Relaxed structures from a DFT study of interstitial Pt in Al2O3 (R-3c)

They can include metastable forms and reference structures, such as a clean host or a free molecule. Learned potentials proposed many of the starting structures, and made any amorphous part.

A periodic cell (Al76O114Pt, charge +1, net moment 1 μB), relaxed in DD-r2SCAN (32.2% exact exchange):
191
Lattice="4.7188 10.8976 -4.2966 7.0782 -9.5354 -4.2966 -11.797 -1.3622 -4.2966" pbc="T T T"
O -0.726 -1.475 -11.823
O -0.922 1.358 -11.798
O 1.653 -0.017 -11.709
Al -0.03 -0.022 -10.954
Al 0 -2.733 -10.494
Al -2.368 1.363 -10.505
Al 2.359 1.365 -10.325
O -1.608 -5.255 -9.662
O -3.804 -4.081 -9.67
O 0.921 -4.081 -9.655
O -1.642 -2.806 -9.672
O 3.078 -2.837 -9.658
O -4.006 -1.251 -9.66
O 5.446 -1.26 -9.652
O -1.455 0 -9.663
O -4.001 1.249 -9.666
O 5.459 1.244 -9.652
O -1.639 2.831 -9.677
O -3.802 4.063 -9.669
O 0.924 4.073 -9.692
O -1.626 5.324 -9.678
O 0.705 -1.266 -9.648
O 3.285 -0.01 -9.629
O 0.708 1.243 -9.643
O 3.099 2.844 -9.644
Al -4.721 -5.448 -8.841
Al 0.026 -5.429 -8.813
Al -2.369 -1.355 -8.829
Al 2.351 -1.381 -8.823
Al 7.081 -1.356 -8.826
Al -4.722 2.72 -8.831
Al -0.018 2.736 -8.838
Al 4.746 2.727 -8.825
Al -2.338 6.781 -8.825
Al -4.72 -8.186 -8.351
Al -2.351 -4.074 -8.353
Al -4.719 -0.001 -8.355
Al 9.428 0.013 -8.359
Al -2.366 4.077 -8.364
Al 2.366 4.107 -8.362
Al 2.361 -4.079 -8.344
Al -0.019 -0.009 -8.343
Al 4.731 -0.013 -8.336
Al -4.692 8.034 -8.318
O 1.44 2.732 -7.555
O -3.053 -8.363 -7.497
O -5.426 -6.711 -7.531
O -0.694 -6.684 -7.487
O -3.259 -5.469 -7.544
O 1.454 -5.435 -7.502
O -5.435 -4.206 -7.524
O -0.719 -4.186 -7.51
O 3.982 -4.181 -7.508
O -3.082 -2.615 -7.521
O 1.634 -2.612 -7.505
O 6.354 -2.602 -7.516
O -5.635 -1.363 -7.506
O -0.92 -1.361 -7.508
O 3.805 -1.365 -7.506
O 8.516 -1.339 -7.521
O -3.087 -0.114 -7.521
O 1.638 -0.122 -7.545
O 6.354 -0.107 -7.505
O -5.417 1.48 -7.519
O -0.735 1.476 -7.53
O 4.005 1.471 -7.539
O 8.709 1.477 -7.516
O -3.265 2.722 -7.515
O 6.167 2.726 -7.512
O -5.444 3.971 -7.523
O -0.729 3.976 -7.542
O 4.001 3.98 -7.524
O 8.715 3.978 -7.521
O -3.079 5.541 -7.514
O -7.812 5.563 -7.524
O 1.637 5.57 -7.539
O -5.648 6.764 -7.504
O -0.906 6.803 -7.528
O -3.065 8.02 -7.467
O -0.844 -9.537 -7.439
Al 2.355 1.363 -6.797
Al -7.07 -6.815 -6.689
Al -2.346 -6.82 -6.69
Al 2.366 -6.8 -6.673
Al -4.706 -2.741 -6.685
Al -0.004 -2.722 -6.675
Al 4.721 -2.719 -6.677
Al 9.433 -2.664 -6.69
Al -2.357 1.354 -6.689
Al 7.081 1.363 -6.677
Al -7.003 1.456 -6.668
Al -4.716 5.427 -6.669
Al -0.002 5.453 -6.707
Al 4.709 5.451 -6.688
Al -2.317 9.499 -6.642
Al 2.365 -9.527 -6.2
Al -4.708 -5.457 -6.217
Al 0.007 -5.441 -6.193
Al 4.685 -5.418 -6.204
Al -7.03 -1.394 -6.175
Al -2.367 -1.368 -6.21
Al 2.359 -1.373 -6.208
Al 7.07 -1.357 -6.202
Al -4.666 2.741 -6.205
Al -0.015 2.737 -6.228
Al 4.728 2.728 -6.217
Al -9.421 2.893 -6.197
Al -2.363 6.798 -6.196
Al 2.351 6.818 -6.219
Al 7.072 6.765 -6.204
O 0.889 1.301 -5.478
O 0.704 4.25 -5.452
O 3.081 -8.056 -5.367
O 0.921 -6.809 -5.363
O 5.592 -6.773 -5.385
O -1.634 -5.559 -5.373
O 7.808 -5.568 -5.408
O 3.069 -5.549 -5.364
O -3.98 -3.987 -5.386
O 0.723 -3.97 -5.359
O 5.44 -3.966 -5.37
O -6.135 -2.757 -5.369
O -1.445 -2.719 -5.369
O 3.272 -2.717 -5.355
O -4 -1.476 -5.374
O 0.725 -1.469 -5.36
O 5.441 -1.471 -5.36
O -6.371 0.127 -5.356
O -1.654 0.105 -5.381
O 3.096 0.112 -5.397
O -3.799 1.357 -5.371
O 5.623 1.364 -5.363
O -1.633 2.618 -5.37
O 3.069 2.622 -5.444
O -6.262 2.663 -5.354
O -3.98 4.211 -5.369
O 5.432 4.193 -5.364
O -1.452 5.46 -5.373
O 3.264 5.457 -5.388
O 0.721 6.719 -5.375
O 5.43 6.693 -5.372
O 3.073 8.286 -5.377
O 0.9 9.534 -5.374
O -8.715 -4.067 -5.35
O -8.358 1.677 -5.306
O -8.585 -1.695 -5.222
Al -0.04 -0.009 -4.559
Al 2.327 4.112 -4.597
Al 4.712 -8.158 -4.536
Al -2.354 -4.086 -4.543
Al 2.358 -4.081 -4.526
Al -4.714 -0.007 -4.531
Al 4.729 -0.008 -4.531
Al -2.358 4.099 -4.536
Al 4.699 8.163 -4.535
Al 2.314 1.373 -4.315
Al -9.329 -0.258 -4.155
Al 2.362 -6.807 -4.054
Al -4.714 -2.734 -4.065
Al 0.001 -2.731 -4.056
Al 4.719 -2.727 -4.054
Al -2.381 1.367 -4.068
Al -0.01 5.476 -4.082
Al 4.712 5.455 -4.069
Al -7.026 1.4 -4.025
O 1.399 2.886 -3.584
O 1.633 -5.343 -3.215
O -0.916 -4.084 -3.226
O 3.808 -4.093 -3.223
O -3.086 -2.837 -3.231
O 1.636 -2.844 -3.213
O -5.438 -1.26 -3.225
O -0.737 -1.258 -3.222
O 3.995 -1.238 -3.208
O -3.279 -0.002 -3.226
O 1.455 -0.011 -3.222
O -0.743 1.236 -3.245
O -5.422 1.255 -3.208
O 4.028 1.314 -3.23
O -3.088 2.844 -3.228
O -0.952 4.136 -3.24
O 3.766 4.094 -3.244
O 1.631 5.374 -3.224
Al -0.1 2.77 -2.454
Al -2.393 -1.374 -2.39
Al 2.377 -1.421 -2.347
Al -0.081 -0.061 -1.913
Pt 2.274 1.695 -1.939
O 0.921 -1.374 -1.069
O -1.682 -0.121 -1.076
O 0.486 1.41 -1.004

A periodic cell (Al76O114Pt), relaxed in DD-r2SCAN (32.2% exact exchange):
191
Lattice="4.7188 10.8976 -4.2966 7.0782 -9.5354 -4.2966 -11.797 -1.3622 -4.2966" pbc="T T T"
O -0.73 -1.47 -11.817
O 1.625 0.098 -11.816
O -0.927 1.355 -11.821
Al -0.015 -0.004 -10.985
Al 0 -2.722 -10.51
Al 2.325 1.346 -10.495
Al -2.358 1.358 -10.503
O -1.624 -5.29 -9.716
O -3.805 -4.086 -9.662
O 0.914 -4.071 -9.7
O -1.629 -2.826 -9.656
O 3.084 -2.813 -9.674
O -3.991 -1.266 -9.663
O 5.44 -1.252 -9.659
O 0.719 -1.249 -9.67
O -1.456 -0.008 -9.672
O 3.272 0.004 -9.671
O -3.98 1.239 -9.655
O 0.69 1.24 -9.669
O -1.642 2.834 -9.668
O -3.793 4.089 -9.652
O 0.862 4.093 -9.665
O -1.645 5.344 -9.663
O 5.443 1.251 -9.635
O 2.932 2.774 -9.543
Al -4.713 -5.451 -8.826
Al 0.04 -5.462 -8.836
Al -2.359 -1.365 -8.832
Al 7.079 -1.353 -8.825
Al 2.353 -1.341 -8.833
Al -4.704 2.718 -8.832
Al -0.02 2.719 -8.826
Al -2.367 6.811 -8.824
Al 4.669 2.676 -8.62
Al -4.739 -8.182 -8.358
Al -2.354 -4.088 -8.369
Al 2.404 -4.034 -8.406
Al -0.004 0.011 -8.369
Al 4.727 -0.021 -8.35
Al 9.432 0.005 -8.353
Al -4.718 8.168 -8.352
Al -4.712 -0.021 -8.348
Al -2.363 4.091 -8.349
Al 2.301 4.093 -8.309
O -1.06 -6.814 -7.987
O 1.564 -5.387 -7.687
O -0.922 -9.567 -7.567
O -3.122 -8.322 -7.509
O -5.445 -6.701 -7.521
O -3.294 -5.428 -7.51
O -5.443 -4.195 -7.513
O -0.718 -4.194 -7.467
O 4.026 -4.183 -7.536
O -3.069 -2.624 -7.512
O 1.646 -2.589 -7.527
O 6.361 -2.612 -7.511
O -5.621 -1.389 -7.521
O 3.807 -1.365 -7.517
O 8.529 -1.359 -7.514
O -0.912 -1.349 -7.524
O -3.078 -0.126 -7.518
O 1.633 -0.1 -7.526
O 6.358 -0.123 -7.506
O 3.992 1.426 -7.46
O -5.427 1.461 -7.544
O -0.733 1.468 -7.526
O 8.705 1.475 -7.523
O -3.267 2.717 -7.53
O 1.405 2.723 -7.483
O -5.437 3.972 -7.525
O -0.737 3.981 -7.511
O 8.731 3.977 -7.508
O -7.803 5.575 -7.527
O -3.084 5.57 -7.525
O 1.604 5.575 -7.472
O -5.632 6.816 -7.525
O -0.924 6.813 -7.508
O -3.084 8.065 -7.514
O 6.166 2.68 -7.403
O 3.899 3.94 -7.392
Al 2.437 -6.727 -6.818
Al -7.075 1.345 -6.789
Al -7.071 -6.806 -6.669
Al -2.452 -6.825 -6.703
Al -4.711 -2.731 -6.679
Al 4.726 -2.724 -6.682
Al 9.444 -2.723 -6.688
Al 0.03 -2.639 -6.697
Al 7.087 1.334 -6.653
Al -2.355 1.357 -6.694
Al 2.339 1.358 -6.662
Al -4.722 5.446 -6.701
Al 4.723 5.437 -6.665
Al -0.021 5.452 -6.661
Al -2.362 9.539 -6.679
Pt 0.129 -7.202 -6.482
Al 2.37 -9.522 -6.225
Al -4.742 -5.432 -6.198
Al 4.738 -5.432 -6.211
Al -7.081 -1.393 -6.229
Al -2.353 -1.369 -6.21
Al 2.377 -1.36 -6.205
Al 7.081 -1.375 -6.205
Al -9.421 2.721 -6.203
Al -4.7 2.724 -6.221
Al -0.002 2.728 -6.202
Al -2.361 6.819 -6.209
Al 2.353 6.803 -6.172
Al 7.077 6.817 -6.177
Al 4.723 2.71 -6.108
Al -0.212 -5.116 -5.951
O -8.539 1.236 -5.523
O 3.054 -8.035 -5.384
O 5.629 -6.807 -5.374
O 3.078 -5.551 -5.399
O 7.819 -5.565 -5.357
O -8.715 -3.977 -5.36
O -4.03 -3.962 -5.351
O 5.454 -3.975 -5.368
O -6.174 -2.728 -5.365
O -1.434 -2.732 -5.359
O 3.285 -2.726 -5.368
O -8.718 -1.492 -5.379
O -3.982 -1.49 -5.374
O 5.445 -1.48 -5.37
O 0.728 -1.442 -5.377
O -6.319 0.062 -5.438
O -1.622 0.101 -5.379
O 3.075 0.098 -5.365
O -3.774 1.353 -5.404
O 0.91 1.362 -5.366
O -6.35 2.576 -5.429
O -1.622 2.61 -5.377
O -3.95 4.21 -5.43
O 0.716 4.203 -5.362
O -1.442 5.46 -5.37
O 0.718 6.712 -5.351
O 5.435 6.709 -5.352
O 3.079 8.288 -5.371
O 0.912 9.544 -5.368
O -1.793 -5.491 -5.289
O 0.776 -3.872 -5.319
O 5.638 1.336 -5.331
O 3.073 2.595 -5.332
O 5.444 4.2 -5.343
O 3.271 5.459 -5.348
O 0.865 -6.68 -4.801
Al -9.465 -0.028 -4.551
Al -4.671 -0.025 -4.567
Al -2.34 4.089 -4.553
Al 4.705 -8.173 -4.548
Al 2.405 -4.092 -4.497
Al -2.435 -4.03 -4.466
Al 0.006 0.011 -4.532
Al 4.714 -0.021 -4.536
Al 2.348 4.089 -4.528
Al 4.715 8.18 -4.531
Al -7.101 1.244 -4.294
Al 4.731 -2.725 -4.059
Al -2.336 1.348 -4.077
Al 4.721 5.464 -4.052
Al 2.389 -6.829 -3.976
Al -4.752 -2.722 -4.048
Al 0.016 -2.696 -4.023
Al 2.353 1.358 -4.05
Al 0.006 5.457 -4.048
O -5.298 1.172 -3.342
O 4.008 1.218 -3.26
O -3.021 2.842 -3.255
O -0.908 -4.089 -3.217
O 3.829 -4.081 -3.219
O -3.099 -2.827 -3.206
O 1.65 -2.815 -3.203
O -5.443 -1.265 -3.215
O 3.998 -1.265 -3.222
O -0.717 -1.249 -3.213
O -3.222 -0.026 -3.236
O 1.446 0.001 -3.216
O -0.715 1.252 -3.226
O 1.625 2.839 -3.232
O -0.896 4.095 -3.217
O 3.804 4.09 -3.24
O 1.637 5.339 -3.22
O 1.692 -5.296 -3.129
Al -2.355 -1.363 -2.374
Al 2.36 -1.359 -2.377
Al 0.006 2.726 -2.39
Al -0.005 -0.001 -1.91
O 0.908 -1.359 -1.071
O -1.64 -0.107 -1.072
O 0.705 1.467 -1.076

A periodic cell (Al76O114Pt, charge +2), relaxed in r2SCAN:
191
Lattice="4.7594 10.9914 -4.332 7.1392 -9.6175 -4.332 -11.8986 -1.3739 -4.332" pbc="T T T"
O -0.723 -1.487 -11.916
O -0.892 1.367 -11.937
O 1.671 0.038 -11.802
Al -0.021 -0.018 -11.048
Al 0.005 -2.759 -10.573
Al -2.388 1.372 -10.592
Al 2.381 1.365 -10.415
O -1.653 -5.368 -9.761
O -1.466 -0.001 -9.751
O -1.65 2.848 -9.764
O 0.929 4.116 -9.772
O -1.642 5.363 -9.751
O -3.844 -4.116 -9.75
O 0.917 -4.133 -9.732
O -1.655 -2.851 -9.749
O 3.1 -2.875 -9.72
O -4.046 -1.263 -9.735
O 0.715 -1.275 -9.727
O 5.497 -1.264 -9.718
O 3.312 -0.013 -9.698
O -4.036 1.255 -9.749
O 0.713 1.258 -9.721
O 5.505 1.257 -9.738
O 3.117 2.867 -9.727
O -3.831 4.09 -9.745
Al -4.762 -5.491 -8.915
Al -0.01 -5.492 -8.903
Al -2.39 -1.376 -8.907
Al 2.368 -1.4 -8.89
Al 7.149 -1.357 -8.898
Al -4.76 2.736 -8.905
Al -0.017 2.763 -8.924
Al 4.786 2.755 -8.914
Al -2.356 6.822 -8.872
Al -4.76 -8.225 -8.424
Al -2.383 -4.125 -8.429
Al 2.364 -4.123 -8.403
Al -4.761 -0.012 -8.42
Al -0.029 -0.006 -8.416
Al 4.776 -0.015 -8.403
Al 9.521 0.009 -8.42
Al -2.39 4.105 -8.426
Al 2.39 4.146 -8.436
Al -4.722 8.145 -8.33
O -3.106 -8.395 -7.565
O -5.481 -6.76 -7.599
O -0.738 -6.783 -7.607
O -3.3 -5.514 -7.608
O 1.45 -5.506 -7.576
O -5.487 -4.238 -7.581
O -0.734 -4.243 -7.583
O 4.003 -4.222 -7.561
O -3.107 -2.642 -7.588
O 1.641 -2.634 -7.562
O 6.397 -2.614 -7.571
O -5.698 -1.377 -7.553
O -0.931 -1.374 -7.574
O 3.827 -1.365 -7.551
O 8.59 -1.341 -7.579
O -3.116 -0.118 -7.582
O 1.636 -0.119 -7.599
O 6.409 -0.101 -7.562
O -5.468 1.485 -7.581
O -0.746 1.491 -7.589
O 4.046 1.493 -7.606
O 8.798 1.492 -7.578
O -3.301 2.739 -7.577
O 6.226 2.749 -7.578
O 1.445 2.761 -7.627
O -5.491 3.996 -7.57
O -0.739 4.013 -7.605
O 4.047 4.025 -7.603
O 8.807 4.01 -7.591
O -7.868 5.613 -7.583
O -3.106 5.578 -7.567
O 1.659 5.62 -7.604
O -0.911 6.858 -7.582
O -0.877 -9.596 -7.494
O -5.685 6.832 -7.549
O -3.084 8.07 -7.486
Al 2.378 1.38 -6.924
Al 0.002 5.508 -6.768
Al 4.756 5.508 -6.754
Al -7.127 -6.874 -6.743
Al -2.377 -6.87 -6.747
Al 2.389 -6.864 -6.73
Al -4.735 -2.771 -6.743
Al -0.011 -2.753 -6.743
Al 4.748 -2.743 -6.729
Al 9.518 -2.686 -6.747
Al -2.388 1.365 -6.747
Al 7.147 1.375 -6.735
Al -7.067 1.465 -6.745
Al -4.754 5.47 -6.717
Al -2.343 9.585 -6.699
Al -4.753 -5.499 -6.262
Al 0.01 -5.493 -6.256
Al 4.737 -5.474 -6.251
Al -2.388 -1.38 -6.264
Al -4.73 2.754 -6.251
Al -0.042 2.784 -6.297
Al 4.784 2.771 -6.283
Al -9.559 2.867 -6.339
Al 2.374 6.898 -6.278
Al 2.387 -9.61 -6.247
Al -7.058 -1.454 -6.161
Al 2.372 -1.369 -6.245
Al 7.124 -1.369 -6.249
Al 7.141 6.806 -6.245
Al -2.383 6.859 -6.222
O 7.871 -5.637 -5.456
O -8.632 1.418 -5.47
O 0.87 1.368 -5.491
O 3.088 2.741 -5.532
O 0.702 4.295 -5.502
O 3.117 -8.127 -5.412
O 0.93 -6.872 -5.425
O 5.705 -6.875 -5.44
O -1.643 -5.612 -5.435
O 3.108 -5.604 -5.407
O -8.781 -4.092 -5.384
O -4.006 -4.023 -5.431
O 0.732 -4.006 -5.415
O 5.483 -4.005 -5.411
O -6.173 -2.81 -5.392
O -1.453 -2.743 -5.422
O 3.295 -2.726 -5.383
O -4.034 -1.492 -5.419
O 0.729 -1.469 -5.398
O 5.474 -1.48 -5.393
O -6.431 0.119 -5.4
O -1.672 0.112 -5.422
O 3.093 0.171 -5.431
O -3.842 1.371 -5.411
O 5.656 1.382 -5.397
O -6.409 2.632 -5.411
O -1.657 2.645 -5.409
O -4.036 4.227 -5.401
O 5.484 4.236 -5.409
O -1.471 5.507 -5.409
O 3.309 5.542 -5.443
O 0.724 6.788 -5.427
O 5.492 6.752 -5.409
O 3.113 8.368 -5.421
O 0.921 9.625 -5.417
O -8.594 -1.669 -5.116
Al 2.339 4.247 -4.658
Al 4.762 -8.236 -4.574
Al -2.368 -4.124 -4.591
Al 2.38 -4.123 -4.565
Al -4.743 -0.012 -4.567
Al -0.052 -0.006 -4.607
Al 4.753 -0.008 -4.57
Al -2.392 4.138 -4.571
Al 4.754 8.229 -4.561
Al 2.317 1.567 -4.469
Al -9.462 -0.137 -4.217
Al 2.391 -6.871 -4.088
Al -4.75 -2.765 -4.089
Al 0.002 -2.758 -4.097
Al 4.759 -2.749 -4.076
Al -7.08 1.373 -4.052
Al -2.392 1.384 -4.095
Al -0.028 5.544 -4.117
Al 4.768 5.508 -4.098
O 1.466 3.092 -3.501
O -0.919 -4.115 -3.263
O -3.107 -2.857 -3.259
O -5.485 -1.271 -3.253
O -0.746 -1.271 -3.253
O -3.297 0.002 -3.251
O -0.702 1.252 -3.262
O 4.069 1.352 -3.296
O 3.811 4.138 -3.269
O -0.968 4.181 -3.265
O 1.642 5.483 -3.281
O 1.656 -5.398 -3.245
O 3.841 -4.126 -3.242
O 1.644 -2.894 -3.236
O 4.021 -1.233 -3.196
O 1.455 -0.127 -3.219
O -5.464 1.26 -3.24
O -3.103 2.863 -3.241
Al -0.078 2.823 -2.495
Al -2.414 -1.383 -2.411
Al 2.406 -1.516 -2.336
Pt 2.392 1.319 -2.21
Al -0.073 -0.106 -1.921
O 0.953 -1.394 -1.055
O -1.669 -0.113 -1.082
O 0.733 1.377 -1.07

A periodic cell (Al76O114Pt, charge +1, net moment 1 μB), relaxed in r2SCAN:
191
Lattice="4.7594 10.9914 -4.332 7.1392 -9.6175 -4.332 -11.8986 -1.3739 -4.332" pbc="T T T"
O -0.731 -1.488 -11.921
O -0.926 1.37 -11.899
O 1.668 -0.019 -11.811
Al -0.029 -0.022 -11.048
Al 0 -2.756 -10.578
Al -2.388 1.375 -10.591
Al 2.378 1.38 -10.404
O -1.656 -2.83 -9.752
O -1.653 2.855 -9.757
O 0.932 4.108 -9.771
O -1.64 5.369 -9.757
O -1.624 -5.301 -9.741
O -3.837 -4.114 -9.749
O 0.929 -4.116 -9.735
O 3.104 -2.862 -9.737
O -4.04 -1.261 -9.74
O 0.712 -1.276 -9.729
O 5.493 -1.271 -9.73
O -1.466 0 -9.745
O 3.314 -0.01 -9.708
O -4.035 1.26 -9.746
O 0.714 1.254 -9.723
O 5.507 1.254 -9.728
O 3.127 2.868 -9.722
O -3.835 4.098 -9.749
Al -4.764 -5.492 -8.914
Al 0.026 -5.475 -8.887
Al -2.389 -1.367 -8.905
Al 2.371 -1.392 -8.897
Al 7.143 -1.368 -8.901
Al -4.763 2.744 -8.906
Al -0.018 2.759 -8.912
Al 4.787 2.751 -8.898
Al -2.357 6.839 -8.9
Al -4.757 -8.253 -8.419
Al -2.371 -4.11 -8.42
Al 2.382 -4.114 -8.41
Al -4.759 -0.001 -8.422
Al -0.019 -0.009 -8.411
Al 4.771 -0.012 -8.401
Al 9.51 0.013 -8.427
Al -2.386 4.112 -8.43
Al 2.387 4.142 -8.428
Al -4.733 8.099 -8.386
O -3.076 -8.437 -7.56
O -5.473 -6.768 -7.591
O -3.287 -5.515 -7.604
O 1.466 -5.481 -7.563
O -5.483 -4.242 -7.585
O -0.725 -4.223 -7.573
O 4.016 -4.217 -7.569
O -3.109 -2.638 -7.583
O 1.648 -2.634 -7.567
O 6.409 -2.624 -7.578
O -5.684 -1.375 -7.569
O -0.928 -1.373 -7.571
O 3.837 -1.376 -7.567
O 8.59 -1.351 -7.583
O -3.114 -0.115 -7.585
O 1.652 -0.123 -7.606
O 6.409 -0.108 -7.566
O -5.463 1.494 -7.581
O -0.741 1.488 -7.593
O 4.039 1.483 -7.598
O 8.785 1.49 -7.579
O -3.293 2.745 -7.578
O 6.22 2.75 -7.573
O 1.453 2.755 -7.616
O -5.491 4.006 -7.585
O -0.735 4.01 -7.604
O 4.036 4.013 -7.585
O 8.79 4.012 -7.582
O -7.879 5.611 -7.587
O -3.106 5.589 -7.576
O 1.651 5.617 -7.601
O -5.697 6.822 -7.566
O -0.914 6.861 -7.59
O -0.84 -9.618 -7.496
O -0.699 -6.743 -7.549
O -3.091 8.089 -7.527
Al 2.375 1.375 -6.85
Al -0.002 5.5 -6.764
Al -7.13 -6.874 -6.746
Al -2.366 -6.879 -6.747
Al 2.387 -6.858 -6.729
Al -4.747 -2.765 -6.742
Al -0.005 -2.746 -6.733
Al 4.761 -2.742 -6.734
Al 9.514 -2.688 -6.747
Al -2.378 1.364 -6.747
Al 7.143 1.375 -6.734
Al -7.062 1.472 -6.728
Al -4.757 5.473 -6.725
Al 4.749 5.497 -6.745
Al -2.333 9.579 -6.695
Al -4.748 -5.505 -6.266
Al 4.724 -5.463 -6.253
Al -2.388 -1.381 -6.262
Al 2.378 -1.385 -6.256
Al 7.131 -1.368 -6.252
Al -4.705 2.765 -6.254
Al -0.015 2.76 -6.277
Al 4.768 2.751 -6.264
Al 7.133 6.823 -6.253
Al 2.371 6.876 -6.268
Al 2.386 -9.609 -6.248
Al 0.007 -5.488 -6.241
Al -7.09 -1.403 -6.223
Al -9.508 2.915 -6.244
Al -2.384 6.856 -6.245
O 0.897 1.31 -5.524
O 3.097 2.643 -5.485
O 0.71 4.287 -5.498
O 3.108 -8.125 -5.411
O 0.929 -6.867 -5.406
O 5.634 -6.828 -5.429
O -1.648 -5.608 -5.417
O 3.094 -5.596 -5.408
O 7.869 -5.609 -5.448
O -8.79 -4.103 -5.393
O -4.015 -4.022 -5.431
O 0.728 -4.004 -5.403
O 5.485 -3.998 -5.414
O -6.187 -2.78 -5.413
O -1.458 -2.744 -5.414
O 3.3 -2.74 -5.399
O -4.034 -1.49 -5.419
O 0.73 -1.481 -5.404
O 5.488 -1.484 -5.405
O -6.421 0.128 -5.398
O -1.671 0.105 -5.429
O 3.122 0.112 -5.436
O -3.832 1.368 -5.415
O 5.67 1.375 -5.405
O -8.416 1.699 -5.354
O -1.648 2.641 -5.417
O -6.313 2.687 -5.397
O -4.014 4.248 -5.414
O 5.479 4.229 -5.409
O -1.465 5.506 -5.417
O 3.292 5.504 -5.433
O 0.727 6.777 -5.418
O 5.476 6.75 -5.416
O 3.1 8.357 -5.422
O 0.909 9.616 -5.418
O -8.654 -1.715 -5.267
Al 4.753 -8.227 -4.577
Al -2.375 -4.122 -4.583
Al 2.378 -4.116 -4.565
Al -4.752 -0.009 -4.569
Al -0.046 -0.008 -4.603
Al 4.77 -0.011 -4.57
Al -2.378 4.134 -4.575
Al 2.348 4.146 -4.636
Al 4.739 8.233 -4.575
Al 2.332 1.383 -4.339
Al -9.388 -0.27 -4.187
Al 2.382 -6.865 -4.085
Al -4.755 -2.758 -4.097
Al 0.001 -2.755 -4.088
Al 4.758 -2.751 -4.085
Al -7.079 1.411 -4.055
Al -2.404 1.379 -4.101
Al -0.01 5.523 -4.114
Al 4.752 5.502 -4.101
O 1.404 2.907 -3.623
O -0.924 -4.119 -3.253
O -3.113 -2.862 -3.258
O -5.483 -1.272 -3.25
O -0.745 -1.27 -3.251
O -3.308 -0.003 -3.253
O -0.755 1.244 -3.279
O -3.116 2.87 -3.256
O 3.799 4.131 -3.273
O -0.961 4.171 -3.267
O 1.644 5.418 -3.25
O 1.647 -5.389 -3.241
O 3.84 -4.128 -3.249
O 1.65 -2.868 -3.239
O 4.03 -1.248 -3.235
O 1.464 -0.014 -3.246
O -5.466 1.266 -3.232
O 4.065 1.328 -3.248
Al -0.104 2.789 -2.477
Al -2.415 -1.387 -2.412
Al 2.399 -1.432 -2.367
Al -0.082 -0.065 -1.933
Pt 2.285 1.727 -1.94
O 0.929 -1.386 -1.079
O -1.696 -0.123 -1.086
O 0.47 1.434 -1.033
